Relaxed structures: I4/mmm SnF4(001) on Cmc21 Sr2Nb2O7(010)

4 cells of SnF4(001) on 3 of Sr2Nb2O7(010), with [110] along [001]; the film is strained by +3.4% and −0.6% in the plane and −0.1% along its normal. The learned potential PET-MAD placed the film on the substrate, for up to three pairs of terminations. DFT then relaxed up to 6 Å on each side of the interface, with the rest of the substrate held and the rest of the film rigid, and the same atoms of each slab alone.

The interface (80 F, 24 Nb, 84 O, 20 Sn and 24 Sr atoms), relaxed in r2SCAN+rVV10:
232
Lattice="0 5.7132 0 -11.8827 0 0 0 0 60.48" pbc="T T F"
O -11.88 1.044 7.257
O -7.919 1.044 7.257
O -3.958 1.044 7.257
O -11.88 3.892 7.634
O -7.919 3.892 7.634
O -3.958 3.892 7.634
Sr -9.9 2.408 7.946
Sr -5.94 2.408 7.946
Sr -1.979 2.408 7.946
Nb -11.878 5.456 8.528
Nb -7.917 5.456 8.528
Nb -3.956 5.456 8.528
O -9.9 5.666 8.91
O -5.94 5.666 8.91
O -1.979 5.666 8.91
O -11.881 1.749 9.937
O -7.92 1.749 9.937
O -3.959 1.749 9.937
O -11.881 4.607 10.482
O -7.92 4.607 10.482
O -3.959 4.607 10.482
Nb -11.871 2.877 11.393
Nb -7.91 2.877 11.393
Nb -3.949 2.877 11.393
Sr -9.897 0.021 11.544
Sr -5.936 0.021 11.544
Sr -1.975 0.021 11.544
O -9.901 2.993 11.627
O -5.94 2.993 11.627
O -1.979 2.993 11.627
O -7.922 1.424 12.734
O -3.961 1.424 12.734
O 0 1.424 12.734
O -7.922 4.28 13.15
O -3.961 4.28 13.15
O 0 4.28 13.15
O -9.902 0.142 14.245
O -5.941 0.142 14.245
O -1.98 0.142 14.245
Sr -9.902 2.875 14.319
Sr -5.941 2.875 14.319
Sr -1.98 2.875 14.319
Nb -7.922 0.006 14.496
Nb -3.961 0.006 14.496
Nb 0 0.006 14.496
O -7.922 1.74 15.414
O -3.961 1.74 15.414
O 0 1.74 15.414
O -7.922 4.558 15.916
O -3.961 4.558 15.916
O 0 4.558 15.916
O -9.902 2.883 16.969
O -5.941 2.883 16.969
O -1.98 2.883 16.969
Nb -7.922 2.689 17.271
Nb -3.961 2.689 17.271
Nb 0 2.689 17.271
O -7.922 1.18 18.283
O -3.961 1.18 18.283
O 0 1.18 18.283
Sr -9.902 5.352 18.439
Sr -5.941 5.352 18.439
Sr -1.98 5.352 18.439
O -7.922 3.9 18.684
O -3.961 3.9 18.684
O 0 3.9 18.684
O -9.902 1.043 20.525
O -5.941 1.043 20.525
O -1.98 1.043 20.525
Sr -7.922 2.495 20.771
Sr -3.961 2.495 20.771
Sr 0 2.495 20.771
O -9.902 4.036 20.927
O -5.941 4.036 20.927
O -1.98 4.036 20.927
Nb -9.902 5.546 21.938
Nb -5.941 5.546 21.938
Nb -1.98 5.546 21.938
O -7.922 0.026 22.241
O -3.961 0.026 22.241
O 0 0.026 22.241
O -9.902 1.701 23.293
O -5.941 1.701 23.293
O -1.98 1.701 23.293
O -9.902 4.597 23.796
O -5.941 4.597 23.796
O -1.98 4.597 23.796
Nb -9.902 2.863 24.714
Nb -5.941 2.863 24.714
Nb -1.98 2.863 24.714
Sr -7.922 0.018 24.89
Sr -3.961 0.018 24.89
Sr 0 0.018 24.89
O -7.922 2.998 24.965
O -3.961 2.998 24.965
O 0 2.998 24.965
O -9.902 1.424 26.06
O -5.941 1.424 26.06
O -1.98 1.424 26.06
O -9.902 4.28 26.476
O -5.941 4.28 26.476
O -1.98 4.28 26.476
O -3.966 0.225 27.527
O -7.917 0.121 27.584
O -0.007 0.071 27.614
Sr -11.877 2.884 27.653
Sr -7.942 2.885 27.668
Sr -3.962 2.885 27.697
Nb -9.902 0.004 27.843
Nb -5.934 0.027 27.802
Nb -1.998 0.015 27.814
O -9.922 1.741 28.734
O -5.99 1.735 28.742
O -1.926 1.729 28.746
O -2.218 4.548 29.213
O -5.795 4.572 29.232
O -9.828 4.559 29.261
O -3.968 2.512 30.312
O -7.932 2.893 30.327
O -0.009 3.001 30.333
Nb -9.927 2.647 30.668
Nb -5.95 2.616 30.678
Nb -1.981 2.631 30.665
Sr -3.974 5.475 31.178
Sr -7.942 5.237 31.442
O -9.947 1.032 31.475
O -6.076 1.092 31.637
O -1.848 1.114 31.641
Sr -0.013 5.212 31.831
O -5.804 3.951 31.905
O -2.17 3.96 31.893
O -9.887 3.836 32.069
F -4.222 1.076 33.925
F -7.518 4.265 34.001
F -10.484 0.99 34.156
F -0.98 4.293 34.166
F -5.827 2.648 35.667
F -2.818 2.67 35.733
Sn -4.321 1.219 35.793
F -8.797 2.618 35.803
F -5.815 5.497 35.802
Sn -7.315 4.075 35.859
F -2.835 5.485 35.871
Sn -10.283 1.205 36.016
F -11.765 2.63 35.979
Sn -1.34 4.083 36.003
F -8.791 5.513 35.985
F -11.763 5.511 36.206
F -4.352 1.286 37.674
F -7.251 3.999 37.74
F -7.289 1.194 37.865
F -1.4 1.21 37.867
F -10.208 1.285 37.898
F -1.461 4.006 37.881
F -10.26 4.07 37.867
F -4.347 4.093 37.863
Sn -7.308 1.214 39.756
Sn -1.367 1.214 39.756
F -11.764 2.642 39.755
F -8.795 2.641 39.755
F -5.823 2.642 39.755
F -2.854 2.641 39.755
Sn -10.279 4.071 39.756
Sn -4.338 4.071 39.756
F -11.766 5.498 39.755
F -8.794 5.498 39.755
F -5.824 5.498 39.755
F -2.852 5.498 39.755
F -10.281 1.214 41.657
F -7.309 1.212 41.652
F -4.339 1.214 41.657
F -1.368 1.212 41.652
F -10.28 4.069 41.652
F -7.31 4.071 41.657
F -4.339 4.069 41.652
F -1.369 4.071 41.657
Sn -10.279 1.214 43.553
Sn -4.338 1.214 43.553
F -11.766 2.641 43.553
F -8.794 2.642 43.553
F -5.824 2.641 43.553
F -2.852 2.642 43.553
Sn -7.308 4.071 43.553
Sn -1.367 4.071 43.553
F -11.764 5.498 43.553
F -8.795 5.498 43.553
F -5.823 5.498 43.553
F -2.854 5.498 43.553
F -10.28 1.212 45.449
F -4.339 1.212 45.449
F -7.309 4.069 45.449
F -1.368 4.069 45.449
F -7.31 1.214 45.454
F -1.369 1.214 45.454
F -10.281 4.071 45.454
F -4.339 4.071 45.454
F -11.764 2.642 47.35
F -8.795 2.641 47.35
F -5.823 2.642 47.35
F -2.854 2.641 47.35
F -11.766 5.498 47.35
F -8.794 5.498 47.35
F -5.824 5.498 47.35
F -2.852 5.498 47.35
Sn -7.308 1.214 47.35
Sn -1.367 1.214 47.35
Sn -10.279 4.071 47.35
Sn -4.338 4.071 47.35
F -7.312 1.215 49.239
F -1.37 1.215 49.239
F -10.282 4.072 49.239
F -4.341 4.072 49.239
F -10.285 1.215 49.383
F -4.343 1.215 49.383
F -7.314 4.072 49.383
F -1.373 4.072 49.383
Sn -10.279 1.208 51.27
Sn -4.338 1.208 51.27
F -11.764 2.639 51.283
F -8.793 2.635 51.284
F -5.822 2.639 51.283
F -2.852 2.635 51.284
Sn -7.308 4.064 51.27
Sn -1.367 4.064 51.27
F -11.764 5.492 51.284
F -8.793 5.495 51.283
F -5.823 5.492 51.284
F -2.852 5.495 51.283
F -10.283 1.211 53.145
F -4.342 1.211 53.145
F -7.312 4.068 53.145
F -1.371 4.068 53.145

The strained slab of I4/mmm SnF4(001) alone (80 F and 20 Sn atoms), relaxed in r2SCAN+rVV10:
100
Lattice="0 5.7132 0 -11.8827 0 0 0 0 33.6" pbc="T T F"
F -10.313 1.207 7.259
F -4.373 1.207 7.257
F -7.342 4.064 7.257
F -1.403 4.064 7.257
Sn -10.313 1.207 9.128
Sn -4.372 1.206 9.126
F -11.799 2.635 9.11
F -8.828 2.635 9.111
F -5.858 2.635 9.109
F -2.888 2.636 9.107
Sn -7.343 4.063 9.126
Sn -1.401 4.063 9.126
F -11.799 5.492 9.11
F -8.828 5.492 9.11
F -5.858 5.492 9.108
F -2.887 5.491 9.109
F -10.312 1.208 11.013
F -4.373 1.207 11.011
F -7.343 4.064 11.012
F -1.401 4.065 11.011
F -7.343 1.21 11.116
F -1.402 1.208 11.117
F -10.314 4.065 11.117
F -4.373 4.066 11.117
Sn -7.342 1.211 13.003
Sn -1.401 1.211 13.003
F -11.799 2.639 13.002
F -8.83 2.638 13.002
F -5.857 2.639 13.002
F -2.888 2.638 13.002
Sn -10.313 4.068 13.003
Sn -4.372 4.068 13.003
F -11.8 5.495 13.002
F -8.828 5.495 13.002
F -5.859 5.495 13.002
F -2.887 5.495 13.002
F -10.315 1.211 14.904
F -7.344 1.209 14.898
F -4.374 1.211 14.904
F -1.403 1.209 14.898
F -10.315 4.066 14.898
F -7.344 4.067 14.904
F -4.373 4.066 14.898
F -1.403 4.067 14.904
Sn -10.313 1.211 16.8
Sn -4.372 1.211 16.8
F -11.8 2.638 16.799
F -8.828 2.639 16.799
F -5.859 2.638 16.799
F -2.887 2.639 16.799
Sn -7.342 4.068 16.8
Sn -1.401 4.068 16.8
F -11.799 5.495 16.799
F -8.83 5.495 16.799
F -5.857 5.495 16.799
F -2.888 5.495 16.799
F -10.315 1.209 18.696
F -7.344 1.211 18.701
F -4.373 1.209 18.696
F -1.403 1.211 18.701
F -10.315 4.067 18.701
F -7.344 4.066 18.696
F -4.374 4.067 18.701
F -1.403 4.066 18.696
Sn -7.342 1.211 20.597
Sn -1.401 1.211 20.597
F -11.799 2.639 20.597
F -8.83 2.638 20.596
F -5.857 2.639 20.597
F -2.888 2.638 20.596
Sn -10.313 4.068 20.597
Sn -4.372 4.068 20.597
F -11.8 5.495 20.596
F -8.828 5.495 20.597
F -5.859 5.495 20.596
F -2.887 5.495 20.597
F -7.346 1.212 22.485
F -1.405 1.212 22.485
F -10.317 4.069 22.485
F -4.375 4.069 22.485
F -10.319 1.212 22.63
F -4.378 1.212 22.63
F -7.348 4.069 22.63
F -1.407 4.069 22.63
Sn -10.313 1.205 24.517
Sn -4.372 1.205 24.517
F -11.798 2.635 24.53
F -8.828 2.632 24.53
F -5.857 2.635 24.53
F -2.886 2.632 24.53
Sn -7.343 4.061 24.517
Sn -1.401 4.061 24.517
F -11.798 5.489 24.53
F -8.827 5.492 24.53
F -5.857 5.489 24.53
F -2.886 5.492 24.53
F -10.317 1.208 26.392
F -4.376 1.208 26.392
F -7.347 4.065 26.392
F -1.405 4.065 26.392
